Relaxed surfaces of Sr8As5Te (I-4)

Miller indices refer to the conventional cell with roughly a = 9.6 Å, c = 9.6 Å. A slab's termination, or an adsorbate's site, needn't be the most stable one. Unless it was free, the lattice is the bulk crystal's, which may come from another functional.

A (001) slab (30 As, 48 Sr and 6 Te atoms), relaxed in r2SCAN+rVV10 with the first 32 atoms held:
84
Lattice="9.5171 0 0 0 19.0343 0 0 0 29.5828" pbc="T T F"
Sr 7.759 4.103 12.428
Sr 1.758 5.414 12.428
Sr 7.759 13.62 12.428
Sr 1.758 14.932 12.428
As 4.759 4.759 13.01
As 4.759 14.276 13.01
Sr 4.103 1.758 13.593
Sr 5.414 7.759 13.593
Sr 4.103 11.276 13.593
Sr 5.414 17.276 13.593
As 7.147 1.219 14.172
As 2.37 8.298 14.172
As 7.147 10.736 14.172
As 2.37 17.816 14.172
Sr 0.696 1.624 14.83
Sr 8.822 7.893 14.83
Sr 0.696 11.141 14.83
Sr 8.822 17.411 14.83
Te 0 4.759 15.374
Te 0 14.276 15.374
Sr 6.382 4.063 15.919
Sr 3.135 5.454 15.919
Sr 6.382 13.58 15.919
Sr 3.135 14.971 15.919
As 3.54 2.388 16.576
As 5.977 7.129 16.576
As 3.54 11.906 16.576
As 5.977 16.646 16.576
Sr 6.517 0.656 17.155
Sr 3 8.861 17.155
Sr 6.517 10.173 17.155
Sr 3 18.378 17.155
Sr 6.689 1.28 7.804
Sr 6.689 10.797 7.804
As 9.254 0.064 8.478
As 9.254 9.581 8.478
Sr 9.039 6.593 8.915
Sr 9.039 16.11 8.915
Sr 0.519 2.969 8.996
Sr 0.519 12.486 8.996
As 7.074 3.902 9.244
As 7.074 13.419 9.244
As 2.384 5.647 9.409
As 2.384 15.164 9.409
Sr 5.399 6.391 10.157
Sr 5.399 15.908 10.157
Te 4.855 0.088 10.311
Sr 4.077 3.244 10.331
Te 4.855 9.605 10.311
Sr 4.077 12.761 10.331
Sr 1.756 8.838 10.932
Sr 1.756 18.355 10.932
Sr 7.946 0.566 11.306
Sr 7.946 10.083 11.306
As 1.26 2.331 11.868
As 8.309 7.1 11.871
As 1.26 11.848 11.868
As 8.309 16.617 11.871
As -0.001 0.002 17.685
As -0.001 9.519 17.685
Sr 0.688 2.947 18.168
Sr 8.83 6.571 18.169
Sr 0.688 12.465 18.168
Sr 8.83 16.088 18.169
As 7.201 3.704 19.118
As 2.316 5.815 19.117
As 7.201 13.221 19.118
As 2.316 15.332 19.117
Sr 3.973 3.033 19.615
Sr 5.544 6.486 19.616
Sr 3.973 12.55 19.615
Sr 5.544 16.003 19.616
Te 4.758 0.001 20.098
Te 4.758 9.518 20.098
Sr 7.872 0.934 20.632
Sr 1.645 8.582 20.634
Sr 7.872 10.451 20.632
Sr 1.645 18.099 20.634
As 1.228 2.064 21.075
As 8.289 7.453 21.077
As 1.228 11.581 21.075
As 8.289 16.97 21.077
Sr 0.001 4.759 21.307
Sr 0.001 14.276 21.307

A (100) slab (15 As, 24 Sr and 3 Te atoms), relaxed in r2SCAN+rVV10 with the first 16 atoms held:
42
Lattice="9.4552 0 0 0 9.5171 0 0 0 29.6574" pbc="T T F"
As 3.566 1.219 12.44
As 8.293 3.54 12.459
Sr 0.583 0.656 13.07
Sr 1.819 4.063 13.205
As 1.162 7.129 13.61
Sr 7.636 6.382 14.133
Sr 4.145 7.759 14.173
Te 7.091 0 14.829
As 4.728 4.759 14.829
Sr 4.145 1.758 15.485
Sr 7.636 3.135 15.524
As 1.162 2.388 16.047
Sr 1.819 5.454 16.452
Sr 0.583 8.861 16.587
As 8.293 5.977 17.199
As 3.566 8.298 17.217
Sr 7.378 0.129 7.77
Sr 5.057 5.419 8.368
As 6.099 2.67 8.851
As 5.187 8.291 9.206
Sr 3.295 1.511 9.403
Sr 8.965 2.887 9.682
Te 2.171 4.741 9.723
As 0.168 9.44 9.86
Sr 8.8 6.542 10.764
Sr 2.707 7.835 10.931
As 5.724 6.939 11.287
Sr 6.479 0.504 11.502
Sr 5.331 3.924 11.891
Sr 5.331 5.593 17.766
Sr 6.479 9.014 18.155
As 5.724 2.578 18.371
Sr 2.707 1.682 18.727
Sr 8.8 2.975 18.894
As 0.168 0.077 19.797
Te 2.171 4.777 19.935
Sr 8.965 6.63 19.975
Sr 3.295 8.006 20.254
As 5.187 1.226 20.451
As 6.099 6.848 20.806
Sr 5.057 4.098 21.289
Sr 7.378 9.388 21.887

A (101) slab (20 As, 32 Sr and 4 Te atoms), relaxed in r2SCAN+rVV10 with the first 20 atoms held:
56
Lattice="8.2242 0 0 -2.789 15.5245 0 0 0 28.7898" pbc="T T F"
As 1.381 2.474 12.713
As 4.098 10.236 12.713
Sr 4.372 1.111 13.427
Sr -1.135 8.873 13.427
Te 1.395 6.824 13.531
Te 4.112 14.586 13.531
Sr 3.298 4.33 14.408
Sr 7.287 4.365 14.382
Sr 1.78 12.128 14.382
Sr 6.015 12.093 14.408
As 5.505 6.834 15.174
As -0.002 14.596 15.174
Sr 0.401 1.137 15.354
Sr 3.119 8.9 15.354
As 5.534 2.431 16.054
As 0.027 10.194 16.054
As 1.455 3.938 16.891
Sr 0.339 6.879 16.861
As 4.172 11.7 16.891
Sr 3.056 14.641 16.861
Sr 6.149 0.613 8.068
Sr 0.642 8.375 8.068
Sr 5.253 6.194 8.376
Sr -0.254 13.956 8.376
As 6.295 3.511 9.257
As 0.788 11.273 9.257
As 2.538 6.47 9.378
As 5.256 14.233 9.378
As 4.149 0.163 10.193
Sr 3.162 3.057 10.171
As -1.358 7.926 10.193
Sr 5.879 10.819 10.171
Sr 0.139 5.298 10.881
Sr 2.857 13.061 10.881
Sr 7.243 1.361 11.222
Sr 1.736 9.123 11.222
As 5.6 3.959 11.713
As 0.093 11.721 11.713
Sr 4.48 6.946 12.003
Sr -1.026 14.708 12.003
Sr 3.072 1.441 17.666
Sr 4.543 5.266 17.674
Sr 5.789 9.203 17.666
Sr -0.964 13.028 17.674
As 0.305 0.047 18.702
Sr 7.124 2.823 18.696
As 3.023 7.809 18.702
Sr 1.617 10.585 18.696
As 6.993 6.034 19.351
As 1.486 13.796 19.351
Sr 1.628 5.305 19.858
Sr 4.345 13.067 19.858
Te 3.925 2.976 20.465
Te -1.582 10.738 20.465
Sr 2.511 0.024 20.879
Sr 5.229 7.786 20.879

A (233) slab (30 As, 48 Sr and 6 Te atoms), relaxed in r2SCAN+rVV10 with the first 34 atoms held:
84
Lattice="13.4155 0 0 0.0438 15.773 0 0 0 28.9392" pbc="T T F"
Sr 7.496 1.338 12.443
Sr 0.854 9.334 12.387
Sr 8.338 7.697 12.692
Sr 13.317 15.594 12.752
As 9.134 4.377 12.976
As 12.496 12.205 12.963
Sr 4.125 14.245 13.03
Sr 4.077 6.415 13.145
As 13.328 2.909 13.235
As 8.312 10.789 13.27
Sr 5.064 9.771 13.638
As 9.998 0.037 13.731
Te 11.662 7.929 13.741
Sr 3.114 1.888 13.771
Sr 7.562 13.64 14.41
Sr 0.788 5.645 14.467
Sr 1.63 12.004 14.716
Sr 6.566 4.128 14.775
As 5.745 0.739 14.987
As 2.426 8.684 15
Sr 10.789 2.779 15.054
Sr 10.785 10.722 15.168
As 6.62 7.216 15.259
As 1.605 15.096 15.294
Sr 11.772 14.078 15.662
As 3.29 4.343 15.755
Sr 9.822 6.195 15.795
Te 4.954 12.236 15.765
Sr 0.81 2.174 16.434
Sr 7.496 9.952 16.49
Sr 8.294 0.538 16.739
Sr 13.273 8.435 16.799
As 12.453 5.046 17.01
As 9.134 12.991 17.023
Sr 10.051 4.12 7.888
Sr 0.48 0.894 8.505
Sr 7.922 8.746 8.602
Sr 13.104 6.838 8.757
Sr 8.574 14.752 8.791
As 12.743 3.622 8.909
As 8.904 11.599 9.072
As 8.109 2.115 9.178
As 0.295 9.771 9.262
As 10.002 6.822 9.496
Te 11.732 14.836 9.619
Sr 5.158 0.92 9.789
Sr 3.209 8.899 9.864
Sr 7.468 4.976 10.438
Sr 0.88 12.654 10.395
Sr 10.952 9.922 10.718
As 2.337 0.232 10.792
Sr 1.684 3.564 10.819
As 5.933 8.014 10.818
Sr 6.408 11.476 10.823
Sr 10.766 1.974 11.073
As 1.51 6.565 11.285
As 6.737 14.447 11.272
Te 4.908 3.574 11.716
Sr 11.745 5.382 11.693
As 3.316 11.428 11.799
Sr 9.878 13.279 11.827
Sr 4.087 7.119 16.941
Sr 4.123 15.126 16.919
As 8.252 3.739 17.328
As 13.398 11.683 17.383
Sr 5.228 2.704 17.652
Te 11.577 0.613 17.942
As 10.098 8.564 17.921
Sr 2.846 10.379 17.867
Sr 0.869 14.517 18.336
Sr 7.419 6.772 18.468
Sr 1.913 4.732 18.669
Sr 6.564 12.665 18.738
Sr 10.672 3.38 18.859
Sr 10.841 11.365 18.864
As 2.476 1.504 19.027
As 5.67 9.497 18.997
As 1.543 7.743 19.312
Sr 12.058 6.962 19.518
As 5.989 15.667 19.469
As 3.573 15.19 19.996
Te 5.03 4.998 20.205
Sr 4.018 7.957 20.877
Sr 4.527 1.937 21.187

A (112) slab (15 As, 24 Sr and 3 Te atoms), relaxed in r2SCAN+rVV10 with the first 17 atoms held:
42
Lattice="8.2242 0 0 0 13.4592 0 0 0 26.687" pbc="T T F"
Sr 7.018 5.09 11.25
Sr 0.225 0.656 11.576
Sr 4.414 2.585 11.568
Sr 1.709 8.387 12.044
Sr 5.944 8.37 12.005
As 4.027 5.915 12.548
As 8.151 10.922 12.588
As 2.673 0.814 13.499
As 6.819 2.538 13.524
Sr 1.62 4.144 13.531
Sr 5.765 12.803 13.461
As 8.153 6.73 14.007
Te 4.041 10.094 14.007
Sr 5.702 5.072 15.016
Sr 1.511 11.819 15.119
Sr 2.942 7.386 15.444
Sr 7.131 9.315 15.437
Sr 6.058 6.987 7.911
Sr 1.892 9.784 7.954
Sr 3.296 1.409 8.337
Sr 7.231 1.721 8.337
As 5.233 4.089 8.601
As 1.11 12.707 8.578
As 0.138 7.775 9.507
As 4.274 9.016 9.479
Sr 2.946 5.991 9.639
Sr 6.938 10.963 9.644
Te 1.285 3.299 10.067
As 5.416 0.076 10.168
Sr 2.993 11.81 11.073
Sr 0.429 1.748 16.249
Sr 4.458 1.579 16.251
As 2.574 4.335 16.449
As 6.696 12.451 16.435
As 5.449 7.658 17.342
Sr 0.065 6.225 17.354
As 1.384 9.168 17.402
Sr 4.198 10.634 17.493
As 2.484 13.234 17.737
Te 6.618 3.471 18.075
Sr 4.198 5.342 18.709
Sr 0.224 11.602 18.724

A (321) slab (25 As, 40 Sr and 5 Te atoms), relaxed in r2SCAN+rVV10 with the first 31 atoms held:
70
Lattice="8.2242 0 0 -2.8605 20.4795 0 0 0 29.4384" pbc="T T F"
As 5.435 11.73 12.14
Sr 0.225 13.303 12.287
Sr 1.691 3.124 12.397
Sr 5.774 4.831 12.785
Te -1.466 20.143 12.775
Sr 0.33 7.345 12.97
As -1.406 15.761 13.424
Sr 7.089 1.28 14.039
As 2.644 19.075 14.023
Sr 4.414 13.93 14.111
As 5.462 7.864 14.347
Sr 3.226 10.378 14.347
As 4.098 2.777 14.392
Sr -1.009 10.421 14.35
As 0 4.423 14.682
Sr 3.014 5.996 14.83
Sr 1.62 16.296 14.939
Te 1.323 12.836 15.318
Sr 5.702 18.003 15.327
Sr 3.119 0.038 15.513
As 1.383 8.454 15.966
As 5.433 11.767 16.565
Sr -1.206 14.452 16.581
Sr 7.203 6.623 16.654
As 0.027 0.557 16.889
Sr 1.78 3.114 16.893
Sr 6.015 3.07 16.889
As 4.027 15.95 16.935
As -0.071 17.595 17.224
Sr 2.942 19.168 17.372
Sr 4.409 8.989 17.482
Sr 0.435 19.924 8.007
Sr 1.429 16.015 8.921
As 2.482 2.111 9.22
As 0.175 13.241 9.156
As -1.318 17.734 9.309
Sr 4.581 4.308 9.443
Sr 0.598 4.627 9.458
As 2.654 18.907 9.622
Sr 0.002 0.221 9.734
Te 6.655 7.065 9.845
Sr -0.832 10.452 9.995
Sr 2.923 12.225 10.378
Sr 5.957 14.836 10.357
As 6.87 2.72 10.907
Sr 4.475 0.793 11.511
As 2.735 5.781 11.484
Sr 4.182 8.424 11.524
As 2.787 15.121 11.63
Sr 4.457 17.742 11.823
As 1.389 10.121 11.949
Sr 0.492 17.723 11.886
Sr 0.228 10.751 17.824
Te 3.984 5.619 17.931
Sr 3.095 13.137 17.951
As 4.142 1.164 18.339
Sr -1.049 19.822 19.013
As -0.233 4.401 19.08
Sr 1.421 7.31 19.208
As 6.875 8.702 19.442
As -0.117 13.671 19.43
Sr 1.913 16.176 19.443
Sr 5.814 16.006 19.569
As 2.736 10.212 19.701
Sr 6.859 1.462 19.78
Sr 5.603 11.612 20.047
Sr 5.927 6.058 20.361
Te 4.312 18.766 20.503
As 3.855 14.08 20.832
Sr 1.604 12.308 21.476

A (323) slab (30 As, 48 Sr and 6 Te atoms), relaxed in r2SCAN+rVV10 with the first 33 atoms held:
84
Lattice="13.4155 0 0 -0.0438 15.773 0 0 0 29.0266" pbc="T T F"
Sr 4.252 5.077 12.525
Sr 10.964 12.839 12.555
Sr 3.289 11.284 12.688
Sr 11.947 3.292 12.77
As 12.672 0.02 13.051
As 2.601 7.953 13.088
Sr 7.671 9.91 13.112
Sr 7.737 2.05 13.232
Te 11.837 6.502 13.31
As 3.465 14.378 13.312
As 1.78 3.659 13.788
Sr 8.513 5.547 13.801
As 0.088 11.522 13.816
Sr 6.741 13.486 13.771
Sr 10.96 9.384 14.549
Sr 4.3 1.373 14.579
Sr 9.997 15.59 14.712
Sr 5.239 7.599 14.793
As 5.964 4.327 15.075
As 9.309 12.26 15.111
Sr 0.964 14.217 15.136
As 10.217 2.912 15.335
Sr 1.029 6.357 15.256
Te 5.129 10.809 15.333
As 6.839 0.056 15.839
Sr 0.077 2.02 15.795
As 8.488 7.966 15.812
Sr 1.805 9.854 15.825
Sr 11.008 5.68 16.602
Sr 4.252 13.691 16.572
Sr 3.333 4.124 16.736
Sr 11.947 11.906 16.817
As 12.672 8.633 17.099
Sr 0.29 0.091 7.953
Sr 1.709 7.806 8.072
Sr 3.774 12.306 8.601
Sr 11.41 4.424 8.657
Sr 3.072 2.779 8.79
Sr 12.078 10.357 8.856
Te 11.544 13.658 8.92
As 12.412 7.241 9.034
As 2.844 15.187 9.008
As 3.65 5.768 9.243
As 0.077 2.587 9.635
As 1.705 10.508 9.633
Sr 6.695 4.871 9.895
Sr 8.514 12.487 9.997
Sr 10.76 0.716 10.586
Sr 4.468 8.53 10.604
Sr 9.858 7.247 10.786
As 5.757 11.629 10.831
As 9.435 3.811 10.869
Sr 5.288 14.887 10.875
Sr 1 5.532 11.098
Te 5.139 2.279 11.216
Sr 0.923 13.489 11.159
As 10.242 10.204 11.293
As 8.433 14.997 11.814
Sr 1.823 1.185 11.889
As 6.835 7.171 11.867
Sr 0.055 9.128 11.871
Sr 7.776 10.583 16.925
As 2.625 0.657 16.982
Sr 7.661 2.794 17.086
As 3.529 7.413 17.386
Te 11.9 15.171 17.555
As 0.19 4.357 17.737
Sr 8.727 14.319 17.821
Sr 6.599 6.314 17.974
As 2.046 12.122 18.114
Sr 11.141 2.647 18.561
Sr 4.333 10.099 18.745
Sr 5.139 0.585 18.795
Sr 9.925 8.345 18.838
Sr 0.997 6.947 18.941
As 9.272 5.033 19.127
Sr 1.299 14.856 19.134
Te 5.077 3.748 19.479
As 9.173 11.483 19.486
As 3.901 13.17 19.559
As 7.306 9.93 19.918
As 7.877 0.25 20.148
Sr 6.792 12.999 20.723
Sr 7.75 3.149 20.964

A (211) slab (15 As, 24 Sr and 3 Te atoms), relaxed in r2SCAN+rVV10 with the first 16 atoms held:
42
Lattice="8.2242 0 0 -0.0714 13.4153 0 0 0 26.8065" pbc="T T F"
Sr 5.836 9.326 11.344
Sr 7.198 5.072 11.581
Sr 3.056 6.822 11.638
Sr 0.509 12.564 12.121
Sr 4.498 12.607 12.116
Te 6.901 1.747 12.608
As 2.745 10.097 12.597
Sr 0.296 8.353 13.426
Sr 4.372 3.573 13.543
As 1.381 5.111 13.606
As 5.507 6.781 13.579
As 2.787 0.934 14.036
As 6.89 10.983 14.076
Sr 4.485 9.315 15.098
Sr 0.401 2.633 15.225
Sr 1.691 11.795 15.462
Sr 0.593 0.574 7.997
Sr 4.697 11.493 7.97
Te 3.906 8.386 8.276
Sr 6.112 5.939 8.402
Sr 1.852 5.644 8.465
As 8.022 3.431 8.629
As 2.879 13.274 9.549
Sr 5.563 1.814 9.584
As 7.002 12.04 9.604
Sr 1.436 10.111 9.685
As -0.021 7.515 10.127
As 4.134 4.4 10.178
Sr 1.779 2.602 11.183
Sr 5.805 0.188 15.46
Sr 7.303 5.965 16.284
Sr 3.316 5.795 16.402
As 5.463 3.274 16.464
Te 1.307 8.574 16.575
As 0.108 0.069 17.406
Sr 2.965 1.478 17.48
Sr 6.962 10.562 17.459
As 4.145 11.924 17.456
As 5.399 7.868 17.776
As 1.236 4.07 17.865
Sr 7.171 2.446 18.783
Sr 3.25 9.5 18.882

A (121) slab (15 As, 24 Sr and 3 Te atoms), relaxed in r2SCAN+rVV10 with the first 18 atoms held:
42
Lattice="8.2242 0 0 0.0714 13.4153 0 0 0 26.8537" pbc="T T F"
Sr 6.533 7.637 11.274
Sr 2.422 0.973 11.391
Sr 5.105 3.262 11.581
Sr 1.135 5.189 11.601
Sr 3.726 10.944 12.231
Sr 7.715 10.919 12.266
As 5.435 0.059 12.68
As 1.334 8.437 12.667
Sr 7.886 1.763 13.608
As 2.719 3.451 13.647
Sr 3.739 6.721 13.608
Te 6.83 5.093 13.65
As 1.409 12.62 14.116
As 5.48 9.28 14.171
Sr 3.744 0.944 15.155
Sr 7.928 7.695 15.273
Sr 2.388 9.984 15.462
Sr 6.641 11.912 15.482
Sr 7.443 9.331 7.904
Sr 3.744 12.386 7.954
Sr 2.212 4.057 8.502
Sr 6.345 4.392 8.531
As 4.29 1.803 8.687
As 0.21 6.643 8.679
Te 1.144 11.538 9.425
As 5.297 10.348 9.61
Sr 6.623 0.168 9.828
Sr 2.605 8.33 9.757
As 0.015 2.665 10.308
As 4.145 5.806 10.272
Sr 0.841 4.174 16.411
As 6.826 1.629 16.527
Sr 4.899 4.376 16.49
As 2.768 6.925 16.568
Sr 5.327 8.635 17.478
As 8.172 10.174 17.453
Sr 1.141 13.254 17.467
Te 4.061 11.675 17.738
As 2.829 2.383 17.842
As 7.034 6.116 17.898
Sr 5.161 0.98 18.875
Sr 1.051 7.789 18.868

A (301) slab (20 As, 32 Sr and 4 Te atoms), relaxed in r2SCAN+rVV10 with the first 23 atoms held:
56
Lattice="9.5171 0 0 -4.7586 14.9598 0 0 0 26.5978" pbc="T T F"
As -1.219 7.857 11.018
Sr 3 12.335 11.324
As 0 11.991 12.131
As 2.388 0.8 12.152
Sr 5.414 6.397 12.153
Sr 1.624 9.013 12.396
Sr 8.861 1.52 12.479
As 5.977 3.369 12.504
Sr -3 12.753 12.567
Sr 5.454 0.305 12.745
Sr -0.696 5.268 12.674
As 2.37 6.02 12.849
Te 4.759 9.75 12.883
Sr -1.624 9.456 13.715
As 3.54 13.853 14.025
Sr 3 3.371 14.331
As 0 3.027 15.138
As 7.147 6.795 15.16
Sr 0.656 12.393 15.16
Sr 1.624 0.049 15.404
Sr 4.103 7.516 15.487
As 1.219 9.365 15.512
Sr 6.517 3.788 15.575
Sr 3.677 12.296 7.748
Sr -1.954 6.203 8.653
As 4.722 5.916 9.098
As 2.267 10.008 9.119
As -3.179 12.141 9.142
Sr 0.961 0.335 9.244
Sr -0.082 13.44 9.317
As 2.729 14.72 9.406
Te 0.023 3.793 9.483
Sr 6.34 2.626 9.567
Sr 1.849 6.897 9.554
Sr 5.165 9.205 9.666
Sr -0.689 10.322 9.671
As 3.747 1.05 10.083
Sr 3.102 3.806 10.818
Sr 4.067 11.275 15.678
Te 4.77 0.784 15.855
Sr 0.648 6.297 15.879
As -2.369 12.007 15.933
Sr 7.834 0.441 17.111
As 3.42 4.926 17.059
Sr -1.662 9.223 17.202
As 4.984 9.24 18.115
As 2.109 12.533 18.07
Sr -0.82 13.546 18.205
Sr 0.365 3.514 18.279
Sr 6.108 6.153 18.507
Sr 2.028 9.401 18.506
As 1.409 0.395 18.564
Sr 4.005 2.413 18.569
As 6.899 3.105 18.623
Sr 5.022 12.364 18.925
Te -0.181 6.926 19.064

A (130) slab (20 As, 32 Sr and 4 Te atoms), relaxed in r2SCAN+rVV10 with the first 25 atoms held:
56
Lattice="9.4552 0 0 -4.7276 15.0479 0 0 0 27.9494" pbc="T T F"
As 8.293 2.634 12.063
As 5.89 6.426 12.094
Sr 0.583 11.994 12.143
Sr 1.819 1.76 12.323
Sr 4.145 9.355 12.426
As 4.728 0 12.47
Sr -0.583 5.693 12.514
Sr -2.908 13.288 12.616
Sr 5.31 3.054 12.796
As 1.162 8.622 12.846
As 3.566 12.414 12.877
Sr -1.819 8.882 13.719
Te 2.364 4.514 13.975
Sr 7.636 0.146 14.23
As 1.162 0.407 15.104
As -1.162 11.663 15.073
Sr 5.31 5.975 15.153
Sr 1.819 10.789 15.333
Sr -0.583 3.336 15.435
As 4.728 9.029 15.479
Sr -0.583 14.721 15.523
Sr 1.819 7.268 15.626
Sr 5.31 12.082 15.806
As 5.89 2.603 15.855
As -1.162 6.395 15.886
Sr 2.457 5.841 7.805
Te 6.993 1.405 7.907
Sr 5.348 12.076 8.789
As 3.738 8.346 8.901
Sr 0.4 2.709 9.158
As -0.223 6.008 9.244
Sr 4.115 0.65 9.389
Sr 6.613 7.763 9.497
Sr 6.525 4.111 9.635
As 3.399 3.563 9.772
Sr 0.942 9.016 9.835
As -3.45 14.785 9.897
As 3.025 11.68 10.544
Sr 3.025 14.906 10.639
Te -1.999 10.598 10.687
Sr 2.979 6.171 11.266
Sr 2.966 2.86 16.692
Te 2.477 13.47 17.074
Sr -1.889 9.229 17.163
Sr 6.614 4.723 18.086
As 0.991 9.294 18.07
Sr -3.897 14.806 18.227
As 3.62 5.567 18.329
Sr 6.567 1.168 18.445
Sr 3.939 9.052 18.502
Sr -0.39 12.28 18.511
Sr 0.652 6.228 18.694
As -3.373 11.496 18.711
As -0.213 3.046 18.779
As 3.674 0.547 18.858
Sr 2.542 3.034 20.131

A (134) slab (30 As, 48 Sr and 6 Te atoms), relaxed in r2SCAN+rVV10 with the first 34 atoms held:
84
Lattice="8.2242 0 0 -2.789 28.0083 0 0 0 28.7342" pbc="T T F"
As 5.364 24.746 12.077
Sr -1.169 22.13 12.334
Sr 4.342 27.626 12.737
As 6.744 3.089 12.759
As 4.03 20.584 12.771
Te 6.758 7.508 13.007
As -0.116 18.921 13.223
As 5.362 15.448 13.273
Sr 0.153 25.774 13.277
Sr 3.155 12.834 13.417
Sr -1.08 12.862 13.451
Sr 2.913 23.432 13.505
Sr 4.229 9.473 13.598
Sr 2.976 17.497 13.593
As 2.646 4.274 13.936
Sr 4.338 1.658 14.193
As 1.312 0.112 14.63
Sr 1.625 7.154 14.596
As 1.238 10.625 14.618
Te 1.252 15.045 14.866
Sr 5.66 5.302 15.136
As -0.145 22.984 15.132
As 2.602 26.457 15.082
Sr 1.637 20.398 15.31
Sr 5.873 20.37 15.276
Sr 0.196 2.96 15.364
Sr -1.278 17.009 15.457
Sr 5.694 25.033 15.452
As 5.364 11.811 15.795
Sr 7.055 9.195 16.052
As 4.03 7.649 16.489
Sr 4.342 14.69 16.455
As 3.955 18.162 16.477
Te 3.969 22.581 16.724
Sr 0.52 2.742 8.033
As 0.181 9.503 8.566
Sr 1.48 6.742 8.656
As 6.958 5.141 9.097
Sr -0.871 12.174 9.07
As 7.914 0.159 9.496
As 2.688 3.89 9.585
Sr 2.847 10.682 9.624
Sr 5.952 8.096 9.733
Sr 5.577 2.353 9.891
Sr -1.056 25.816 9.858
Sr 3.239 25.508 9.953
As 2.8 17.342 10.389
Sr 3.997 14.615 10.562
As 1.058 23.524 10.791
As 1.271 13.06 10.949
Sr 1.806 20.21 10.885
Te 1.245 27.825 11.097
As 5.349 11.449 11.21
As 2.806 7.927 11.264
Sr 5.54 18.341 11.506
Sr 4.446 5.277 11.611
Sr 1.501 1.805 11.678
Sr 0.491 5.199 11.679
Sr 0.323 15.966 11.724
Sr 0.332 9.883 11.81
As 5.372 2.379 16.872
As -0.035 6.135 17.027
Sr 0.105 12.884 16.955
Sr 2.733 4.184 17.15
Sr 1.568 24.534 17.094
Sr 4.55 27.959 17.149
Sr 3.065 0.07 17.206
Sr 2.924 10.715 17.195
As -0.35 19.393 17.601
Sr 1.419 16.692 17.998
Sr -1.306 22.383 18.072
As -1.13 25.492 18.156
As -1.376 15.184 18.316
As 4.373 6.118 18.48
As 2.643 13.762 18.707
Te 1.004 2.049 18.788
Sr 6.76 4.11 18.798
As -0.102 10.345 18.805
Sr 1.836 7.768 18.871
Sr 5.674 17.863 18.903
Sr 5.474 12.497 19.186
Sr 6.082 8.279 19.424
Te 3.782 9.989 20.663
Sr 1.404 12.044 20.684

A (100) slab with As3Sr6Te3 beyond the crystal's formula (13 As, 22 Sr and 5 Te atoms), relaxed in r2SCAN+rVV10:
40
Lattice="9.4552 0 0 0 9.5171 0 0 0 34.4343" pbc="T T F"
Te 2.204 6.9 9.206
Sr 2.357 4.068 10.816
As 1.001 6.708 11.532
Sr 7.507 6.55 11.834
Sr 3.945 7.617 11.865
Te 6.78 0.102 12.172
As 4.972 4.696 12.341
Sr 7.679 3.122 13.252
Sr 4.256 1.812 13.409
As 1.257 2.467 13.552
Sr 0.575 9.01 13.996
Sr 1.756 5.421 14.177
As 8.276 6.062 14.757
As 3.51 8.323 14.83
Sr 5.326 5.429 15.432
Sr 6.546 8.854 15.522
As 5.904 2.387 16.045
Sr 2.866 1.613 16.593
Sr 8.86 2.958 16.671
As 0.008 0 17.217
Te 2.38 4.759 17.217
Sr 8.86 6.559 17.763
Sr 2.866 7.905 17.841
As 5.904 7.13 18.389
Sr 6.546 0.663 18.912
Sr 5.326 4.088 19.002
As 3.51 1.194 19.605
As 8.276 3.455 19.677
Sr 1.756 4.096 20.257
Sr 0.575 0.507 20.439
As 1.257 7.05 20.883
Sr 4.256 7.705 21.025
Sr 7.679 6.396 21.182
As 4.972 4.821 22.093
Te 6.78 9.415 22.262
Sr 3.945 1.9 22.57
Sr 7.507 2.967 22.6
As 1.001 2.809 22.902
Sr 2.357 5.449 23.618
Te 2.204 2.617 25.228

A (100) slab with AsSr6Te5 beyond the crystal's formula (26 As, 46 Sr and 10 Te atoms), relaxed in r2SCAN+rVV10:
82
Lattice="9.4552 0 0 0 19.0343 0 0 0 34.4343" pbc="T T F"
Te 1.244 5.779 8.82
Sr 6.033 11.835 10.016
Te 3.295 10.388 10.064
Sr 2.203 3.442 10.756
Sr 3.065 7.297 11.081
Sr 2.248 13.266 11.19
As 0.293 5.805 11.297
As 1.247 16.122 11.495
Sr 6.973 6.801 11.902
Sr 7.783 16.058 11.892
Sr 4.079 16.919 11.942
As 5.334 14.004 11.979
Te 6.829 0.072 12.13
As 4.713 4.635 12.126
Te 7.375 9.931 12.203
Sr 7.849 3.314 12.696
Sr 4.247 10.955 13.308
Sr 4.325 1.753 13.4
As 1.239 2.334 13.582
Sr 7.779 12.766 13.616
Sr 0.58 18.462 13.912
Sr 1.748 5.339 13.964
As 1.402 12.088 14.014
Sr 0.661 9.095 14.119
As 3.606 8.081 14.44
Sr 1.591 15.085 14.39
As 8.22 6.07 14.611
As 3.53 17.735 14.836
As 8.146 15.624 14.958
Sr 5.278 5.336 15.228
Sr 6.575 8.812 15.522
Sr 5.223 14.895 15.539
Sr 6.543 18.352 15.542
As 5.802 2.362 16.034
As 5.907 11.85 16.11
Sr 8.765 2.916 16.404
Sr 2.808 1.563 16.536
Sr 2.929 11.26 16.771
Sr 8.897 12.489 16.862
Te 2.326 4.697 17.022
As 9.445 0 17.217
As 0.111 9.517 17.217
Te 2.326 14.337 17.412
Sr 8.897 6.545 17.572
Sr 2.929 7.774 17.663
Sr 2.808 17.471 17.898
Sr 8.765 16.118 18.03
As 5.907 7.185 18.324
As 5.802 16.672 18.4
Sr 6.543 0.682 18.892
Sr 5.223 4.14 18.896
Sr 6.575 10.222 18.912
Sr 5.278 13.698 19.206
As 8.146 3.411 19.476
As 3.53 1.299 19.598
As 8.22 12.964 19.823
Sr 1.591 3.95 20.044
As 3.606 10.953 19.995
Sr 0.661 9.939 20.315
As 1.402 6.946 20.42
Sr 0.58 0.573 20.522
Sr 1.748 13.695 20.47
Sr 7.779 6.268 20.818
As 1.239 16.7 20.852
Sr 4.325 17.282 21.035
Sr 4.247 8.079 21.126
Sr 7.849 15.72 21.738
Te 7.375 9.104 22.231
As 4.713 14.4 22.309
Te 6.829 18.962 22.304
Sr 4.079 2.115 22.492
Sr 7.783 2.976 22.542
As 5.334 5.03 22.456
Sr 6.973 12.233 22.532
As 1.247 2.912 22.94
As 0.293 13.23 23.137
Sr 2.248 5.768 23.244
Sr 3.065 11.737 23.353
Sr 2.203 15.592 23.678
Sr 6.033 7.2 24.419
Te 3.295 8.646 24.37
Te 1.244 13.255 25.614
